Relaxed crystal structures

CaZr(BO3)2 (R-3c), relaxed in r2SCAN:
{"group": "R-3c", "cell": {"a": 4.914, "c": 32.864}, "sites": [["Ca", "6a", 0, 0, 0.25], ["Zr", "6b", 0, 0, 0], ["B", "12c", 0, 0, 0.3711], ["O", "36f", 0.3026, 0.3728, 0.0381]]}

CaZr(BO3)2 (P63/m), relaxed in r2SCAN:
{"group": "P6_3/m", "cell": {"a": 4.91, "c": 11.021}, "sites": [["Ca", "2d", "2/3", "1/3", 0.25], ["Zr", "2b", 0, 0, 0], ["B", "4f", "1/3", "2/3", 0.1111], ["O", "12i", 0.3049, 0.3736, 0.1132]]}

BaCaZr2O6 (R32), relaxed in r2SCAN:
{"group": "R32", "cell": {"a": 5.825, "c": 14.324}, "sites": [["Ca", "3a", 0, 0, 0], ["Ba", "3b", 0, 0, 0.5], ["Zr", "6c", 0, 0, 0.2508], ["O", "9d", 0.4106, 0, 0], ["O", "9e", 0.5454, 0, 0.5]]}

BaCaHf2O6 (I-42m), relaxed in r2SCAN:
{"group": "I-42m", "cell": {"a": 5.742, "c": 8.324}, "sites": [["Ca", "2a", 0, 0, 0], ["Ba", "2b", 0, 0, 0.5], ["Hf", "4d", 0, 0.5, 0.25], ["O", "4c", 0, 0.5, 0], ["O", "8i", 0.1949, 0.1949, 0.229]]}

SrCaHf2O6 (I-42m), relaxed in r2SCAN:
{"group": "I-42m", "cell": {"a": 5.674, "c": 8.251}, "sites": [["Ca", "2a", 0, 0, 0], ["Sr", "2b", 0, 0, 0.5], ["Hf", "4d", 0, 0.5, 0.25], ["O", "4c", 0, 0.5, 0], ["O", "8i", 0.1844, 0.1844, 0.238]]}

CaHf(BO3)2 (P63/m), relaxed in r2SCAN:
{"group": "P6_3/m", "cell": {"a": 4.898, "c": 10.97}, "sites": [["Ca", "2d", "2/3", "1/3", 0.25], ["Hf", "2b", 0, 0, 0], ["B", "4f", "1/3", "2/3", 0.1102], ["O", "12i", 0.3029, 0.372, 0.1125]]}
